Relaxed structures from a DFT study of these cases:
- the reaction Ni(acnac)* + Hacnac(g) → Ni(acnac)2* + H* (on O) (acnac = 4-iminopent-2-en-2-olate) at a top Ni atom (originally bonded to 5 O) on bare NiO(100)
- the reaction Ni(acnac)2* + 2 H* (on O) → Ni vacancy holding 2 H + Ni(acnac)2(g) (acnac = 4-iminopent-2-en-2-olate) at a top Ni atom (originally bonded to 5 O) on bare NiO(100)
- the reaction Ni* + 2 Hacnac(g) → Ni vacancy holding 2 H + Ni(acnac)2(g) (acnac = 4-iminopent-2-en-2-olate) at a top Ni atom (originally bonded to 5 O) on bare NiO(100)
- the etch reaction NiO(s) + 2 Hacnac(g) → Ni(acnac)2(g) + H2O(g) (acnac = 4-iminopent-2-en-2-olate) of bulk NiO (Fm-3m)
- a top Ni atom (originally bonded to 5 O) carrying 1 acnac (the surface has 1 H on its O atoms; acnac = 4-iminopent-2-en-2-olate) on bare NiO(100)
- a top Ni atom (originally bonded to 5 O) carrying 2 acnac (the surface has 2 H on its O atoms; acnac = 4-iminopent-2-en-2-olate) on bare NiO(100)

They can include metastable forms and reference structures, such as a clean host or a free molecule. Learned potentials proposed many of the starting structures, and made any amorphous part.

A slab (C10H18N2Ni80O82, net moment 2 μB), relaxed in r2SCAN+rVV10 with the first 64 atoms held:
192
Lattice="11.7531 0 0 2.9383 11.7208 0 0 0 27.5" pbc="T T F"
O 0 0.001 6
O 2.938 0.001 6
O 5.876 0.001 6
O 8.815 0.001 6
Ni 1.469 1.471 6.013
Ni 4.407 1.471 6.012
Ni 7.346 1.471 6.012
Ni 10.284 1.471 6.012
O 2.938 2.932 6
O 5.876 2.932 6
O 8.815 2.932 6
O 11.753 2.932 6
Ni 1.469 4.401 6.013
Ni 4.407 4.401 6.013
Ni 7.346 4.401 6.013
Ni 10.284 4.401 6.013
O 2.938 5.862 6
O 5.876 5.862 6
O 8.815 5.862 6
O 11.753 5.862 6
Ni 4.407 7.331 6.013
Ni 7.346 7.331 6.013
Ni 10.284 7.331 6.013
Ni 13.222 7.331 6.013
O 2.938 8.792 6
O 5.877 8.792 6
O 8.815 8.792 6
O 11.753 8.792 6
Ni 4.407 10.261 6.013
Ni 7.346 10.261 6.013
Ni 10.284 10.261 6.013
Ni 13.222 10.261 6.013
Ni 2.938 2.915 8.049
Ni 5.877 2.915 8.049
Ni 8.815 2.915 8.049
Ni 11.753 2.915 8.049
Ni 2.938 5.845 8.049
Ni 5.877 5.845 8.049
Ni 8.815 5.845 8.049
Ni 11.753 5.845 8.049
Ni 2.938 8.775 8.049
Ni 5.877 8.775 8.049
Ni 8.815 8.775 8.049
Ni 11.753 8.775 8.049
Ni 2.938 11.705 8.049
Ni 5.876 11.705 8.049
Ni 8.815 11.705 8.049
Ni 11.753 11.705 8.049
O 1.469 1.448 8.062
O 4.407 1.448 8.061
O 7.346 1.448 8.061
O 10.284 1.448 8.062
O 1.469 4.378 8.062
O 4.407 4.378 8.062
O 7.346 4.378 8.062
O 10.284 4.378 8.062
O 4.407 7.308 8.062
O 7.346 7.308 8.062
O 10.284 7.308 8.062
O 13.222 7.308 8.062
O 4.407 10.238 8.062
O 7.346 10.238 8.062
O 10.284 10.238 8.062
O 13.222 10.238 8.062
Ni 1.474 1.442 10.129
Ni 4.405 1.442 10.13
Ni 7.344 1.442 10.126
Ni 10.284 1.442 10.125
O 2.939 2.907 10.135
O 5.874 2.902 10.128
O 8.818 2.905 10.126
O 11.756 2.909 10.132
Ni 1.471 4.372 10.139
Ni 4.412 4.374 10.138
Ni 7.345 4.373 10.131
Ni 10.287 4.374 10.127
O 2.924 5.824 10.116
O 5.887 5.827 10.126
O 8.82 5.84 10.129
O 11.759 5.84 10.136
Ni 4.407 7.302 10.115
Ni 7.342 7.297 10.132
Ni 10.285 7.303 10.131
Ni 13.226 7.31 10.138
O 2.928 8.776 10.134
O 5.887 8.777 10.134
O 8.81 8.768 10.137
O 11.749 8.766 10.133
Ni 4.403 10.226 10.133
Ni 7.341 10.228 10.14
Ni 10.282 10.23 10.129
Ni 13.224 10.23 10.131
O 2.943 11.702 10.128
O 5.877 11.693 10.135
O 8.81 11.694 10.134
O 11.75 11.697 10.127
O 4.403 7.297 12.1
O 1.474 1.436 12.197
O 4.405 1.424 12.197
O 7.344 1.429 12.193
O 10.283 1.44 12.192
Ni 2.946 2.912 12.221
Ni 5.881 2.903 12.205
Ni 8.819 2.897 12.203
Ni 11.764 2.905 12.203
O 1.487 4.37 12.249
O 4.416 4.356 12.226
O 7.369 4.353 12.187
O 10.293 4.367 12.193
Ni 5.854 5.845 12.245
Ni 8.822 5.823 12.202
Ni 11.776 5.836 12.217
Ni 2.967 5.851 12.168
O 7.348 7.3 12.205
O 10.28 7.3 12.2
O 13.226 7.311 12.229
Ni 5.833 8.71 12.209
Ni 8.806 8.755 12.221
Ni 11.755 8.762 12.211
O 4.41 10.228 12.208
O 7.318 10.201 12.241
O 10.272 10.228 12.201
O 13.213 10.244 12.191
Ni 2.933 11.696 12.198
Ni 5.874 11.682 12.216
Ni 8.807 11.684 12.206
Ni 11.746 11.692 12.201
Ni 2.957 8.741 12.261
Ni 1.472 1.427 14.238
Ni 4.403 1.416 14.229
Ni 7.347 1.414 14.236
Ni 10.273 1.423 14.233
O 5.888 2.83 14.245
O 11.74 2.881 14.249
Ni 7.375 4.319 14.246
Ni 10.293 4.353 14.229
O 6.005 5.719 14.242
O 11.782 5.824 14.239
O 3.036 5.919 14.184
Ni 7.385 7.194 14.224
Ni 10.303 7.27 14.244
Ni 10.275 10.204 14.239
Ni 4.33 10.259 14.233
Ni 13.183 10.256 14.235
O 11.746 0.017 14.26
O 2.933 2.881 14.273
O 8.832 2.878 14.274
Ni 1.43 4.313 14.339
Ni 4.48 4.338 14.328
O 8.871 5.812 14.269
H 3.742 6.584 14.273
Ni 13.231 7.355 14.316
O 8.794 8.742 14.29
O 5.884 8.771 14.307
O 11.714 8.753 14.26
O 2.845 8.903 14.301
Ni 7.386 10.253 14.281
O 5.874 11.668 14.284
O 8.813 11.672 14.273
O 11.729 11.688 14.269
H 5.309 8.186 14.826
H 11.221 3.257 16.38
H 3.554 3.345 16.51
O 1.565 4.694 16.523
H 2.592 8.198 16.485
N 4.109 4.193 16.595
Ni 3.117 5.765 16.63
N 2.093 7.327 16.658
H 5.256 1.88 16.772
O 4.628 6.828 16.837
H 7.806 7.203 16.823
H 6.509 8.431 16.817
H 11.085 8.925 16.902
C 12.172 5.039 17.05
H 12.717 9.603 17.021
H 6.877 2.514 17.096
C 5.341 4.012 17.06
C 5.814 6.419 17.1
C 12.623 7.455 17.128
C 5.819 2.62 17.343
C 11.227 3.9 17.266
C 6.195 5.091 17.286
C 6.849 7.498 17.265
C 11.82 6.325 17.397
C 12.057 8.817 17.389
H 10.218 4.243 17.493
H 7.221 4.891 17.566
H 10.835 6.488 17.814
H 11.59 3.287 18.097
H 7.023 7.676 18.331
H 5.696 2.402 18.408
H 11.913 8.951 18.465

A slab (C10H18N2Ni80O82, net moment 2 μB), relaxed in r2SCAN+rVV10 with the first 64 atoms held:
192
Lattice="11.7531 0 0 2.9383 11.7208 0 0 0 27.5" pbc="T T F"
O 0 0.001 6
O 2.938 0.001 6
O 5.876 0.001 6
O 8.815 0.001 6
Ni 1.469 1.471 6.013
Ni 4.407 1.471 6.012
Ni 7.346 1.471 6.012
Ni 10.284 1.471 6.012
O 2.938 2.932 6
O 5.876 2.932 6
O 8.815 2.932 6
O 11.753 2.932 6
Ni 1.469 4.401 6.013
Ni 4.407 4.401 6.013
Ni 7.346 4.401 6.013
Ni 10.284 4.401 6.013
O 2.938 5.862 6
O 5.876 5.862 6
O 8.815 5.862 6
O 11.753 5.862 6
Ni 4.407 7.331 6.013
Ni 7.346 7.331 6.013
Ni 10.284 7.331 6.013
Ni 13.222 7.331 6.013
O 2.938 8.792 6
O 5.877 8.792 6
O 8.815 8.792 6
O 11.753 8.792 6
Ni 4.407 10.261 6.013
Ni 7.346 10.261 6.013
Ni 10.284 10.261 6.013
Ni 13.222 10.261 6.013
Ni 2.938 2.915 8.049
Ni 5.877 2.915 8.049
Ni 8.815 2.915 8.049
Ni 11.753 2.915 8.049
Ni 2.938 5.845 8.049
Ni 5.877 5.845 8.049
Ni 8.815 5.845 8.049
Ni 11.753 5.845 8.049
Ni 2.938 8.775 8.049
Ni 5.877 8.775 8.049
Ni 8.815 8.775 8.049
Ni 11.753 8.775 8.049
Ni 2.938 11.705 8.049
Ni 5.876 11.705 8.049
Ni 8.815 11.705 8.049
Ni 11.753 11.705 8.049
O 1.469 1.448 8.062
O 4.407 1.448 8.061
O 7.346 1.448 8.061
O 10.284 1.448 8.062
O 1.469 4.378 8.062
O 4.407 4.378 8.062
O 7.346 4.378 8.062
O 10.284 4.378 8.062
O 4.407 7.308 8.062
O 7.346 7.308 8.062
O 10.284 7.308 8.062
O 13.222 7.308 8.062
O 4.407 10.238 8.062
O 7.346 10.238 8.062
O 10.284 10.238 8.062
O 13.222 10.238 8.062
Ni 1.474 1.442 10.129
Ni 4.404 1.442 10.132
Ni 7.344 1.443 10.126
Ni 10.285 1.441 10.124
O 2.94 2.907 10.135
O 5.875 2.902 10.13
O 8.819 2.905 10.125
O 11.757 2.908 10.131
Ni 1.472 4.371 10.138
Ni 4.413 4.375 10.14
Ni 7.344 4.373 10.13
Ni 10.288 4.373 10.125
O 2.924 5.825 10.119
O 5.885 5.829 10.13
O 8.819 5.84 10.128
O 11.758 5.84 10.135
Ni 4.405 7.302 10.119
Ni 7.341 7.296 10.13
Ni 10.286 7.303 10.129
Ni 13.227 7.31 10.14
O 2.929 8.776 10.139
O 5.887 8.777 10.131
O 8.811 8.767 10.136
O 11.75 8.768 10.133
Ni 4.402 10.226 10.134
Ni 7.342 10.229 10.137
Ni 10.281 10.23 10.127
Ni 13.225 10.229 10.133
O 2.941 11.701 10.129
O 5.876 11.693 10.135
O 8.811 11.693 10.133
O 11.75 11.698 10.128
O 4.401 7.296 12.11
O 1.473 1.434 12.197
O 4.407 1.423 12.202
O 7.344 1.431 12.194
O 10.283 1.439 12.19
Ni 2.949 2.912 12.22
Ni 5.877 2.904 12.209
Ni 8.82 2.897 12.201
Ni 11.765 2.903 12.201
O 1.485 4.37 12.245
O 4.419 4.357 12.231
O 7.367 4.354 12.185
O 10.293 4.364 12.189
Ni 2.963 5.847 12.169
Ni 8.823 5.821 12.195
Ni 11.776 5.834 12.213
O 7.349 7.3 12.203
O 10.28 7.302 12.197
O 13.225 7.313 12.235
Ni 5.836 8.714 12.2
Ni 8.805 8.756 12.218
Ni 11.754 8.763 12.21
O 4.406 10.226 12.209
O 7.322 10.204 12.235
O 10.27 10.229 12.198
O 13.214 10.241 12.195
Ni 2.934 11.695 12.2
Ni 5.874 11.682 12.216
Ni 8.806 11.688 12.206
Ni 11.746 11.692 12.2
Ni 5.853 5.845 12.252
Ni 2.954 8.739 12.276
Ni 1.484 1.43 14.239
Ni 4.398 1.428 14.244
Ni 7.349 1.413 14.237
Ni 10.275 1.423 14.232
O 11.744 2.881 14.243
Ni 7.384 4.319 14.235
Ni 10.3 4.351 14.229
O 11.774 5.813 14.231
O 3.027 5.908 14.186
Ni 7.396 7.184 14.223
Ni 10.295 7.267 14.238
Ni 10.266 10.211 14.236
Ni 4.329 10.256 14.234
Ni 13.183 10.261 14.238
O 11.749 0.018 14.264
O 5.888 2.837 14.254
O 2.941 2.888 14.255
O 8.835 2.878 14.268
Ni 1.444 4.302 14.335
O 6.016 5.727 14.255
O 8.875 5.807 14.258
H 3.726 6.582 14.258
Ni 13.198 7.345 14.33
O 8.785 8.739 14.292
O 5.86 8.777 14.279
O 11.699 8.762 14.256
O 2.834 8.899 14.338
Ni 7.386 10.255 14.272
O 5.876 11.662 14.283
O 8.813 11.674 14.272
O 11.729 11.69 14.266
Ni 4.473 4.344 14.353
H 5.312 8.092 14.694
H 6.149 2.901 16.442
H 11.5 2.886 16.406
O 1.627 4.675 16.519
O 4.22 4.671 16.547
H 3.992 8.29 16.533
H 13.661 8.334 16.545
Ni 2.936 6.052 16.592
N 13.368 7.362 16.617
H 11.405 9.129 16.595
N 4.231 7.338 16.8
H 7.232 8.296 16.813
C 12.214 4.766 17.076
C 5.365 4.731 17.168
C 5.451 7.179 17.25
C 12.158 7.222 17.153
H 5.827 9.306 17.192
C 11.534 3.462 17.337
C 6.012 3.405 17.405
C 11.605 5.965 17.421
C 6.338 8.375 17.441
C 11.383 8.464 17.465
C 5.972 5.903 17.56
H 10.528 3.595 17.73
H 10.347 8.242 17.716
H 6.971 3.504 17.912
H 10.622 5.925 17.868
H 5.343 2.78 18.002
H 12.134 2.889 18.049
H 6.944 5.848 18.031
H 11.842 8.99 18.307
H 6.675 8.422 18.48

A slab (C10H18N2Ni80O82), relaxed in r2SCAN+rVV10 with the first 64 atoms held:
192
Lattice="11.7531 0 0 2.9383 11.7208 0 0 0 27.5" pbc="T T F"
O 0 0.001 6
O 2.938 0.001 6
O 5.876 0.001 6
O 8.815 0.001 6
Ni 1.469 1.471 6.013
Ni 4.407 1.471 6.012
Ni 7.346 1.471 6.012
Ni 10.284 1.471 6.012
O 2.938 2.932 6
O 5.876 2.932 6
O 8.815 2.932 6
O 11.753 2.932 6
Ni 1.469 4.401 6.013
Ni 4.407 4.401 6.013
Ni 7.346 4.401 6.013
Ni 10.284 4.401 6.013
O 2.938 5.862 6
O 5.876 5.862 6
O 8.815 5.862 6
O 11.753 5.862 6
Ni 4.407 7.331 6.013
Ni 7.346 7.331 6.013
Ni 10.284 7.331 6.013
Ni 13.222 7.331 6.013
O 2.938 8.792 6
O 5.877 8.792 6
O 8.815 8.792 6
O 11.753 8.792 6
Ni 4.407 10.261 6.013
Ni 7.346 10.261 6.013
Ni 10.284 10.261 6.013
Ni 13.222 10.261 6.013
Ni 2.938 2.915 8.049
Ni 5.877 2.915 8.049
Ni 8.815 2.915 8.049
Ni 11.753 2.915 8.049
Ni 2.938 5.845 8.049
Ni 5.877 5.845 8.049
Ni 8.815 5.845 8.049
Ni 11.753 5.845 8.049
Ni 2.938 8.775 8.049
Ni 5.877 8.775 8.049
Ni 8.815 8.775 8.049
Ni 11.753 8.775 8.049
Ni 2.938 11.705 8.049
Ni 5.876 11.705 8.049
Ni 8.815 11.705 8.049
Ni 11.753 11.705 8.049
O 1.469 1.448 8.062
O 4.407 1.448 8.061
O 7.346 1.448 8.061
O 10.284 1.448 8.062
O 1.469 4.378 8.062
O 4.407 4.378 8.062
O 7.346 4.378 8.062
O 10.284 4.378 8.062
O 4.407 7.308 8.062
O 7.346 7.308 8.062
O 10.284 7.308 8.062
O 13.222 7.308 8.062
O 4.407 10.238 8.062
O 7.346 10.238 8.062
O 10.284 10.238 8.062
O 13.222 10.238 8.062
Ni 1.469 1.439 10.127
Ni 4.408 1.441 10.126
Ni 7.344 1.442 10.127
Ni 10.284 1.439 10.125
O 2.939 2.904 10.127
O 5.876 2.909 10.13
O 8.811 2.909 10.13
O 11.748 2.903 10.125
Ni 1.47 4.373 10.13
Ni 4.403 4.378 10.131
Ni 7.343 4.376 10.133
Ni 10.282 4.373 10.125
O 2.929 5.827 10.129
O 5.89 5.827 10.128
O 8.811 5.84 10.133
O 11.75 5.837 10.127
Ni 4.408 7.3 10.118
Ni 7.341 7.308 10.143
Ni 10.284 7.303 10.127
Ni 13.226 7.297 10.129
O 2.93 8.778 10.13
O 5.887 8.776 10.149
O 8.815 8.766 10.129
O 11.756 8.767 10.132
Ni 4.414 10.227 10.144
Ni 7.343 10.231 10.144
Ni 10.285 10.231 10.127
Ni 13.226 10.228 10.136
O 2.939 11.693 10.132
O 5.876 11.698 10.135
O 8.818 11.698 10.13
O 11.756 11.697 10.132
O 4.41 7.289 12.103
O 1.464 1.435 12.193
O 4.416 1.447 12.19
O 7.35 1.445 12.197
O 10.273 1.434 12.193
Ni 2.93 2.898 12.199
Ni 5.874 2.911 12.21
Ni 8.809 2.902 12.201
Ni 11.747 2.891 12.2
O 1.453 4.352 12.186
O 4.404 4.366 12.2
O 7.325 4.381 12.223
O 10.275 4.36 12.191
Ni 8.804 5.835 12.208
Ni 11.748 5.819 12.199
Ni 5.842 5.866 12.205
O 7.335 7.294 12.245
O 10.291 7.292 12.189
O 13.219 7.291 12.198
Ni 2.983 8.715 12.2
Ni 8.811 8.766 12.198
Ni 11.763 8.756 12.21
O 4.414 10.221 12.241
O 7.35 10.231 12.223
O 10.302 10.236 12.193
O 13.239 10.207 12.228
Ni 2.94 11.678 12.206
Ni 5.888 11.685 12.217
Ni 8.818 11.689 12.208
Ni 11.758 11.687 12.206
Ni 2.956 5.852 12.253
Ni 5.85 8.731 12.266
Ni 1.466 1.423 14.236
Ni 4.42 1.436 14.228
Ni 7.345 1.426 14.238
Ni 10.276 1.422 14.232
Ni 1.428 4.309 14.239
Ni 4.323 4.331 14.232
Ni 10.282 4.335 14.232
O 8.81 5.784 14.245
Ni 13.188 7.194 14.225
Ni 10.294 7.284 14.229
O 2.873 8.745 14.244
O 8.887 8.756 14.205
Ni 10.296 10.202 14.236
O 14.661 11.69 14.239
O 2.957 0.026 14.253
O 2.937 2.856 14.259
O 5.88 2.921 14.275
O 8.813 2.878 14.268
O 11.73 2.868 14.266
Ni 7.389 4.305 14.255
O 2.81 5.697 14.281
O 5.821 5.804 14.279
O 11.705 5.81 14.267
Ni 7.423 7.328 14.324
O 11.776 8.744 14.27
O 5.975 8.849 14.348
Ni 13.177 10.246 14.274
Ni 4.443 10.307 14.318
Ni 7.404 10.251 14.333
O 8.856 11.715 14.254
O 11.749 11.681 14.28
H 5.229 6.521 14.559
H 3.493 8.218 14.772
Ni 5.866 8.82 16.35
H 11.32 0.236 16.513
H 9.405 5.852 16.481
O 7.39 7.481 16.452
O 4.412 10.213 16.454
N 7.199 10.291 16.532
H 6.824 11.237 16.546
H 4.823 6.451 16.671
N 4.545 7.426 16.737
H 10.024 11.556 16.934
H 13.296 6.396 17.03
C 8.533 7.707 17.018
C 3.277 10.061 17.068
C 8.389 10.198 17.107
C 3.328 7.569 17.204
H 3.007 5.439 17.274
C 9.036 8.964 17.324
H 5.565 0.613 17.383
C 9.319 6.481 17.373
C 2.729 8.841 17.414
C 14.321 11.336 17.412
C 9.113 11.443 17.532
C 2.503 6.363 17.554
H 10.307 6.715 17.765
H 10.009 9.001 17.799
H 13.326 11.164 17.82
H 13.507 8.848 17.884
H 0.227 0.167 18.143
H 8.762 5.903 18.115
H 2.287 6.352 18.626
H 9.415 11.379 18.58

A slab (C10H18N2Ni80O82), relaxed in r2SCAN+rVV10 with the first 64 atoms held:
192
Lattice="11.7531 0 0 2.9383 11.7208 0 0 0 27.5" pbc="T T F"
O 0 0.001 6
O 2.938 0.001 6
O 5.876 0.001 6
O 8.815 0.001 6
Ni 1.469 1.471 6.013
Ni 4.407 1.471 6.012
Ni 7.346 1.471 6.012
Ni 10.284 1.471 6.012
O 2.938 2.932 6
O 5.876 2.932 6
O 8.815 2.932 6
O 11.753 2.932 6
Ni 1.469 4.401 6.013
Ni 4.407 4.401 6.013
Ni 7.346 4.401 6.013
Ni 10.284 4.401 6.013
O 2.938 5.862 6
O 5.876 5.862 6
O 8.815 5.862 6
O 11.753 5.862 6
Ni 4.407 7.331 6.013
Ni 7.346 7.331 6.013
Ni 10.284 7.331 6.013
Ni 13.222 7.331 6.013
O 2.938 8.792 6
O 5.877 8.792 6
O 8.815 8.792 6
O 11.753 8.792 6
Ni 4.407 10.261 6.013
Ni 7.346 10.261 6.013
Ni 10.284 10.261 6.013
Ni 13.222 10.261 6.013
Ni 2.938 2.915 8.049
Ni 5.877 2.915 8.049
Ni 8.815 2.915 8.049
Ni 11.753 2.915 8.049
Ni 2.938 5.845 8.049
Ni 5.877 5.845 8.049
Ni 8.815 5.845 8.049
Ni 11.753 5.845 8.049
Ni 2.938 8.775 8.049
Ni 5.877 8.775 8.049
Ni 8.815 8.775 8.049
Ni 11.753 8.775 8.049
Ni 2.938 11.705 8.049
Ni 5.876 11.705 8.049
Ni 8.815 11.705 8.049
Ni 11.753 11.705 8.049
O 1.469 1.448 8.062
O 4.407 1.448 8.061
O 7.346 1.448 8.061
O 10.284 1.448 8.062
O 1.469 4.378 8.062
O 4.407 4.378 8.062
O 7.346 4.378 8.062
O 10.284 4.378 8.062
O 4.407 7.308 8.062
O 7.346 7.308 8.062
O 10.284 7.308 8.062
O 13.222 7.308 8.062
O 4.407 10.238 8.062
O 7.346 10.238 8.062
O 10.284 10.238 8.062
O 13.222 10.238 8.062
Ni 1.468 1.437 10.127
Ni 4.408 1.441 10.126
Ni 7.346 1.443 10.125
Ni 10.285 1.439 10.126
O 2.939 2.903 10.127
O 5.877 2.91 10.131
O 8.811 2.91 10.132
O 11.747 2.902 10.124
Ni 1.469 4.372 10.128
Ni 4.405 4.378 10.132
Ni 7.342 4.378 10.137
Ni 10.281 4.373 10.126
O 2.929 5.826 10.127
O 5.891 5.827 10.136
O 8.81 5.839 10.137
O 11.748 5.836 10.126
Ni 4.409 7.299 10.116
Ni 7.341 7.307 10.145
Ni 10.283 7.302 10.129
Ni 13.226 7.296 10.127
O 2.929 8.778 10.127
O 5.887 8.776 10.147
O 8.816 8.765 10.129
O 11.757 8.766 10.131
Ni 4.414 10.228 10.143
Ni 7.343 10.231 10.142
Ni 10.286 10.23 10.124
Ni 13.226 10.228 10.136
O 2.939 11.692 10.136
O 5.875 11.698 10.134
O 8.82 11.699 10.126
O 11.757 11.696 10.131
O 4.411 7.291 12.098
O 1.461 1.43 12.192
O 4.414 1.446 12.19
O 7.356 1.447 12.192
O 10.277 1.431 12.195
Ni 2.93 2.895 12.197
Ni 5.874 2.91 12.21
Ni 8.809 2.904 12.202
Ni 11.744 2.889 12.199
O 1.449 4.348 12.18
O 4.406 4.366 12.201
O 7.32 4.388 12.232
O 10.272 4.359 12.194
Ni 2.956 5.85 12.246
Ni 8.802 5.835 12.218
Ni 11.747 5.818 12.199
Ni 5.834 5.876 12.223
O 7.339 7.294 12.246
O 10.291 7.291 12.194
O 13.218 7.288 12.194
Ni 2.982 8.714 12.193
Ni 8.814 8.767 12.199
Ni 11.765 8.753 12.209
O 4.414 10.221 12.24
O 7.353 10.235 12.217
O 10.306 10.234 12.188
O 13.242 10.206 12.229
Ni 2.943 11.672 12.216
Ni 5.886 11.683 12.218
Ni 8.822 11.693 12.197
Ni 11.762 11.686 12.203
Ni 5.853 8.732 12.26
O 5.932 -0.001 14.233
Ni 1.463 1.418 14.229
Ni 4.418 1.427 14.235
Ni 7.354 1.427 14.232
Ni 10.281 1.414 14.236
Ni 1.422 4.301 14.231
Ni 4.317 4.313 14.228
Ni 10.28 4.337 14.235
Ni 13.186 7.191 14.219
Ni 10.292 7.283 14.239
O 2.912 8.728 14.228
O 8.898 8.759 14.207
Ni 10.313 10.203 14.225
O 2.951 0.022 14.258
O 2.929 2.848 14.254
O 5.875 2.903 14.273
O 8.814 2.877 14.271
O 11.726 2.862 14.267
Ni 7.38 4.296 14.265
O 2.804 5.684 14.262
O 5.855 5.768 14.312
O 8.811 5.787 14.265
O 11.703 5.808 14.265
Ni 7.42 7.346 14.325
O 11.789 8.743 14.27
O 6.019 8.868 14.328
Ni 13.189 10.238 14.276
Ni 4.462 10.262 14.325
Ni 7.428 10.281 14.324
O 11.759 11.678 14.273
O 14.669 11.673 14.266
H 3.529 8.133 14.685
H 5.27 6.352 14.824
Ni 5.893 8.757 16.312
H 2.374 5.876 16.543
N 7.203 7.259 16.515
O 4.397 7.465 16.545
O 7.443 10.067 16.491
N 4.627 10.267 16.502
H 5.042 11.197 16.541
H 9.445 11.678 16.479
H 6.816 6.32 16.58
H 11.47 0.402 16.728
H 9.259 5.459 16.703
C 8.588 9.818 17.023
C 8.384 7.336 17.127
C 3.263 7.715 17.08
C 3.453 10.203 17.132
C 9.067 8.544 17.329
C 2.438 6.513 17.432
C 2.77 9 17.352
C 9.419 11.022 17.354
C 9.02 6.059 17.589
C 14.594 11.488 17.602
H 10.431 10.762 17.661
H 13.194 6.775 17.783
H 10.04 8.487 17.8
H 13.554 9.061 17.829
H 13.659 11.332 18.136
H 8.32 5.481 18.197
H 2.954 5.936 18.204
H 9.93 6.23 18.16
H 8.931 11.581 18.158
H 0.598 0.302 18.254

A molecule (C10H16N2NiO2), relaxed in r2SCAN+rVV10:
31
C10H16N2NiO2
Ni 0 0 0
O -1.348 1.215 0.265
C -1.234 2.393 0.771
C -2.531 3.144 0.856
C -0.058 2.967 1.214
C 1.187 2.305 1.158
C 2.403 3.023 1.668
N 1.298 1.094 0.68
H -3.241 2.579 1.462
H -2.4 4.135 1.286
H -2.964 3.239 -0.142
H -0.09 3.968 1.621
H 2.276 3.281 2.721
H 3.302 2.417 1.563
H 2.546 3.958 1.123
H 2.231 0.7 0.681
O 1.348 -1.216 -0.262
C 1.233 -2.395 -0.768
C 2.529 -3.149 -0.847
C 0.057 -2.967 -1.213
C -1.186 -2.303 -1.161
C -2.402 -3.018 -1.677
N -1.297 -1.094 -0.68
H 2.399 -4.137 -1.283
H 3.245 -2.583 -1.446
H 2.954 -3.25 0.153
H 0.09 -3.968 -1.621
H -2.551 -3.952 -1.131
H -3.299 -2.409 -1.577
H -2.27 -3.277 -2.729
H -2.23 -0.698 -0.684

A molecule (C10H16N2NiO2, net moment 2 μB), relaxed in r2SCAN+rVV10:
31
C10H16N2NiO2
Ni -0.517 0.073 -0.319
O -1.908 -0.775 0.694
C -1.908 -1.989 1.097
C -3.127 -2.402 1.874
C -0.896 -2.915 0.86
C 0.259 -2.681 0.084
C 1.189 -3.845 -0.132
N 0.533 -1.519 -0.463
H -4.012 -2.27 1.248
H -3.077 -3.435 2.211
H -3.248 -1.744 2.736
H -1.024 -3.91 1.264
H 0.688 -4.624 -0.71
H 2.092 -3.544 -0.663
H 1.474 -4.287 0.824
H 1.389 -1.521 -1.004
O -0.05 1.05 -1.902
C 0.553 2.178 -1.936
C 0.799 2.727 -3.314
C 0.965 2.903 -0.822
C 0.726 2.542 0.521
C 1.156 3.518 1.583
N 0.127 1.427 0.868
H 1.341 3.67 -3.297
H -0.159 2.873 -3.818
H 1.358 1.997 -3.901
H 1.469 3.844 -0.996
H 0.521 4.405 1.554
H 1.093 3.08 2.579
H 2.181 3.849 1.409
H 0.015 1.326 1.87

A molecule (C10H16N2NiO2, net moment 2 μB), relaxed in r2SCAN+rVV10:
31
C10H16N2NiO2
Ni 0.192 0.576 0.296
O 0.31 -1.18 1.063
C 1.366 -1.892 1.137
C 1.168 -3.254 1.744
C 2.638 -1.502 0.722
C 2.967 -0.244 0.183
C 4.416 0.011 -0.134
N 2.074 0.698 -0.042
H 2.095 -3.821 1.807
H 0.741 -3.144 2.742
H 0.443 -3.812 1.147
H 3.447 -2.207 0.856
H 4.786 -0.734 -0.841
H 4.566 1.002 -0.562
H 5.023 -0.074 0.769
H 2.491 1.535 -0.431
O -1.31 1.331 1.196
C -2.473 1.528 0.702
C -3.484 2.095 1.658
C -2.838 1.263 -0.614
C -1.972 0.777 -1.615
C -2.551 0.59 -2.992
N -0.708 0.493 -1.397
H -4.452 2.263 1.191
H -3.603 1.411 2.501
H -3.109 3.037 2.063
H -3.859 1.471 -0.904
H -2.98 1.524 -3.357
H -1.798 0.25 -3.703
H -3.358 -0.145 -2.963
H -0.229 0.153 -2.222
